Relaxed point defects in CuCd2InSe4 (I-42m)

Each is one defect in a periodic cell, named by the atoms that it adds and removes. Nearby atoms may have rearranged, and its site needn't be the most stable one. Unless it was free, the lattice is the bulk crystal's, which may come from another functional.

One Cu vacancy (Cd32Cu15In16Se64, charge -1), relaxed in r2SCAN:
127
Lattice="11.9023 11.9023 0 -11.9023 11.9023 0 0 11.9023 12.0337" pbc="T T T"
Cu -0.001 5.938 0
In 2.978 8.922 0.004
Cu -5.968 11.903 -0.001
Cu 0 11.904 0
Cu 5.968 11.905 0.001
In -8.946 14.856 0.037
In -2.978 14.877 0.002
Cu 0.001 17.87 0.001
Cu 5.952 17.854 0.006
In -2.951 20.849 0.04
Se -10.513 13.281 1.334
Se -1.37 22.425 1.325
Se -1.409 4.531 1.389
Se -4.538 7.359 1.402
Se 1.409 7.357 1.398
Se -7.365 10.485 1.388
Se -1.407 10.493 1.392
Se 4.549 10.497 1.392
Se -4.544 13.308 1.397
Se 1.412 13.311 1.4
Se 7.375 13.313 1.399
Se -1.403 16.448 1.391
Se 4.547 16.443 1.396
Se -7.352 16.451 1.387
Se -4.543 19.259 1.394
Se 1.418 19.269 1.399
Cd -2.962 5.932 3.001
Cd 0 8.92 3.013
Cd -8.958 11.942 2.957
Cd -2.974 11.9 3.012
Cd 2.98 11.894 3.014
Cd -11.857 14.83 2.958
Cd -5.963 14.874 3.006
Cd -0.006 14.873 3.013
Cd 5.961 14.86 3.002
Cd -8.922 17.838 3.007
Cd -2.974 17.857 3.006
Cd 2.972 17.857 3.003
Cd -5.945 20.821 3.007
Cd 5.938 20.83 3.001
Cd -0.05 20.858 2.959
Cd -2.932 23.746 2.961
Se -1.573 7.519 4.625
Se -4.386 10.332 4.618
Se 1.56 10.34 4.625
Se -7.525 13.463 4.618
Se -1.567 13.466 4.631
Se 4.38 13.473 4.627
Se -10.344 16.281 4.611
Se -4.387 16.286 4.614
Se 1.567 16.285 4.619
Se 7.518 16.284 4.619
Se -7.522 19.421 4.622
Se -1.564 19.425 4.62
Se 4.38 19.422 4.626
Se -4.384 22.244 4.614
Se 1.565 22.238 4.588
Se -1.569 25.37 4.597
Cu -2.965 8.938 6.027
Cu 2.975 8.929 6.02
In -5.953 11.903 6.013
In -0.001 11.899 6.049
Cu -8.927 14.878 6.012
Cu -2.976 14.88 6.02
Cu 2.964 14.869 6.028
In -11.899 17.848 6.013
In 5.951 17.85 6.016
In -5.951 17.851 6.014
In -0.003 17.852 6.015
Cu -2.975 20.831 6.014
Cu 2.966 20.842 6.006
In -5.952 23.799 6.016
In 0.001 23.801 5.982
Cu -2.965 26.771 6.006
Se -1.563 10.334 7.443
Se -4.38 13.464 7.408
Se 1.568 13.468 7.436
Se -7.515 16.285 7.414
Se -1.559 16.286 7.417
Se 4.385 16.285 7.414
Se -10.337 19.42 7.409
Se -4.381 19.421 7.408
Se 1.573 19.422 7.405
Se 7.523 19.422 7.406
Se -7.52 22.244 7.419
Se -1.559 22.242 7.407
Se 4.387 22.235 7.413
Se -4.38 25.374 7.406
Se 1.566 25.367 7.401
Se -1.567 28.187 7.413
Cd -5.94 14.874 9.024
Cd -2.981 17.84 9.024
Cd 2.964 17.837 9.03
Cd -8.927 17.853 9.024
Cd -5.957 20.822 9.023
Cd 0.001 20.822 9.019
Cd 5.967 20.833 9.031
Cd -2.98 23.795 9.019
Cd 2.974 23.801 9.02
Cd -5.96 26.763 9.031
Cd 0.006 26.775 9.019
Cd -2.97 29.76 9.031
Cd -2.945 11.944 9.067
Cd -0.047 14.837 9.07
Cd -11.849 20.854 9.07
Cd -8.972 23.747 9.073
Se 1.409 16.437 10.64
Se -4.551 16.45 10.643
Se -7.357 19.255 10.636
Se -1.41 19.26 10.633
Se 4.54 19.264 10.629
Se -4.55 22.399 10.639
Se 1.407 22.396 10.64
Se 7.367 22.392 10.642
Se -7.374 25.215 10.632
Se -1.412 25.213 10.632
Se 4.544 25.211 10.634
Se -4.546 28.346 10.636
Se 1.403 28.35 10.641
Se -1.416 31.172 10.634
Se -1.39 13.284 10.689
Se -10.53 22.419 10.706
In -2.957 14.854 11.991
Cu 5.952 17.856 12.028
In -8.948 20.843 11.989
In -2.979 20.824 12.027
In 2.978 26.78 12.029

Cu in place of one Cd atom (Cd31Cu17In16Se64, charge -1), relaxed in r2SCAN:
128
Lattice="11.9023 11.9023 0 -11.9023 11.9023 0 0 11.9023 12.0337" pbc="T T T"
Cu -5.943 5.957 0.001
Cu 5.946 5.952 0.001
In -8.924 8.939 -0.001
In 2.965 8.919 0.013
Cu -0.002 11.907 -0.001
Cu 5.958 11.914 0.003
Cu 0.001 17.863 0
In -2.964 20.843 0.014
In -2.916 3.009 0.063
Cu -0.047 5.897 0.06
Cu -11.857 11.97 0.067
In -8.988 14.844 0.066
Se 1.403 7.35 1.402
Se -4.525 7.353 1.409
Se -7.372 10.514 1.405
Se -1.407 10.496 1.392
Se 4.548 10.498 1.391
Se -4.544 13.318 1.399
Se 1.413 13.315 1.398
Se 7.378 13.313 1.397
Se 4.55 16.449 1.393
Se -7.371 16.452 1.389
Se -1.406 16.451 1.391
Se -4.541 19.268 1.397
Se 1.412 19.272 1.401
Se -1.4 22.418 1.398
Se -1.289 4.423 1.516
Se -10.613 13.442 1.533
Cu -0.004 2.979 3.009
Cd -2.903 5.904 2.968
Cd -5.955 8.926 3
Cd -0.009 8.909 3.012
Cd -2.976 11.899 3.006
Cd 2.985 11.9 3.011
Cd -8.992 11.954 2.972
Cd -5.975 14.884 3.003
Cd -0.002 14.877 3.008
Cd 5.972 14.872 3.004
Cd -8.981 17.782 3.041
Cd -2.975 17.855 3.01
Cd 2.983 17.857 3.007
Cd -5.955 20.826 3.017
Cd 0.005 20.85 3.014
Cd -2.919 23.872 3.049
Se -10.46 16.169 4.493
Se -1.442 25.497 4.496
Se -1.571 7.511 4.627
Se -4.386 10.338 4.619
Se 1.564 10.338 4.617
Se -7.535 13.478 4.621
Se -1.57 13.474 4.625
Se 4.387 13.477 4.624
Se -4.39 16.291 4.616
Se 1.566 16.293 4.618
Se 7.533 16.293 4.61
Se -7.538 19.408 4.61
Se -1.568 19.43 4.624
Se 4.382 19.428 4.627
Se -4.372 22.257 4.604
Se 1.569 22.256 4.623
In -11.867 17.796 5.95
Cu -2.968 8.928 6.017
In -5.96 11.914 6.004
In 0.004 11.905 6.021
Cu -8.983 14.922 5.958
Cu -2.977 14.886 6.019
Cu 2.98 14.885 6.02
In 5.962 17.847 6.004
In -5.962 17.857 6.014
In -0.002 17.858 6.021
Cu -8.926 20.825 6.017
Cu -2.975 20.845 6.017
Cu 2.971 20.84 6.018
In -5.94 23.806 6.017
In -0.032 23.866 5.953
Cu -2.912 26.751 5.951
Se -1.563 10.342 7.422
Se -4.382 13.475 7.41
Se 1.572 13.477 7.414
Se -7.531 16.28 7.396
Se -1.563 16.291 7.421
Se 4.393 16.292 7.418
Se -10.342 19.409 7.391
Se -4.381 19.424 7.406
Se 1.571 19.424 7.416
Se 7.522 19.424 7.409
Se -7.518 22.246 7.415
Se 4.39 22.244 7.417
Se -1.552 22.26 7.398
Se -4.358 25.39 7.382
Se 1.571 25.382 7.394
Se -1.561 28.19 7.398
Cd -2.968 11.917 9.04
Cd -5.945 14.892 9.026
Cd 0.006 14.878 9.047
Cd 2.966 17.835 9.04
Cd -8.931 17.854 9.009
Cd -2.983 17.852 9.037
Cd -11.88 20.828 9.025
Cd -5.949 20.828 9.024
Cd -0.013 20.828 9.025
Cd 5.956 20.827 9.027
Cd -8.926 23.806 9.041
Cd -2.978 23.804 9.008
Cd 2.958 23.81 9.013
Cd -5.945 26.76 9.024
Cd 0.005 26.781 9.005
Cd -2.961 29.748 9.013
Se -7.364 19.264 10.634
Se 4.538 19.268 10.636
Se -4.546 22.406 10.638
Se 1.404 22.398 10.641
Se 7.36 22.401 10.642
Se -1.41 25.219 10.628
Se 4.54 25.217 10.63
Se -4.544 28.353 10.635
Se 1.405 28.353 10.637
Se -1.409 31.174 10.634
Se -1.403 13.316 10.652
Se -4.528 16.44 10.659
Se 1.4 16.45 10.66
Se -1.405 19.25 10.654
Se -10.507 22.421 10.664
Se -7.38 25.233 10.651
In -2.98 20.825 12.03
Cu -5.962 23.813 12.032
In -2.977 26.78 12.029
In 2.978 26.785 12.03
